Relaxed crystal structures

Er3Cu3Sb4 (I-43d), relaxed in r2SCANh:
{"group": "I-43d", "cell": {"a": 9.48}, "sites": [["Er", "12a", 0.375, 0, 0.25], ["Cu", "12b", 0.875, 0, 0.25], ["Sb", "16c", 0.0784, 0.0784, 0.0784]]}

MgCd4Te5 (I-4), relaxed in r2SCAN:
{"group": "I-4", "cell": {"a": 10.337, "c": 6.539}, "sites": [["Cd", "8g", 0.1001, 0.2994, 0.5008], ["Mg", "2a", 0, 0, 0], ["Te", "2c", 0, 0.5, 0.25], ["Te", "8g", 0.0989, 0.8023, 0.7534]]}
